Relaxed surfaces of Ca3Zr2O7 (Cmc21)

Miller indices refer to the conventional cell with roughly a = 19.9 Å, b = 5.6 Å, c = 5.8 Å. A slab's termination, or an adsorbate's site, needn't be the most stable one. Unless it was free, the lattice is the bulk crystal's, which may come from another functional.

A (100) slab with F added as an adsorbate (Ca6FO14Zr4, net moment 1 μB), relaxed in r2SCAN with the first 14 atoms held:
25
Lattice="5.632 0 0 0 5.8007 0 0 0 22.9914" pbc="T T F"
O 4.786 0.306 6.296
O 0.846 3.207 6.296
Ca 4.376 2.534 6.482
Ca 1.256 5.434 6.482
O 2.476 1.123 7.792
O 3.156 4.023 7.792
Zr 1.428 2.875 8.214
Zr 4.204 5.775 8.214
O 5.286 1.81 8.643
O 0.346 4.711 8.643
Ca 1.36 0.296 10.246
O 2.006 2.653 10.246
Ca 4.272 3.196 10.246
O 3.626 5.553 10.246
O 5.373 1.703 11.699
O 0.251 4.585 11.751
Zr 1.379 2.894 12.19
Zr 4.229 5.774 12.305
O 2.509 1.196 12.698
O 3.032 4.077 12.853
O 4.914 0.371 14.128
O 0.496 3.41 14.155
Ca 3.975 2.398 14.326
Ca 1.433 5.667 14.288
F 2.339 1.489 15.5
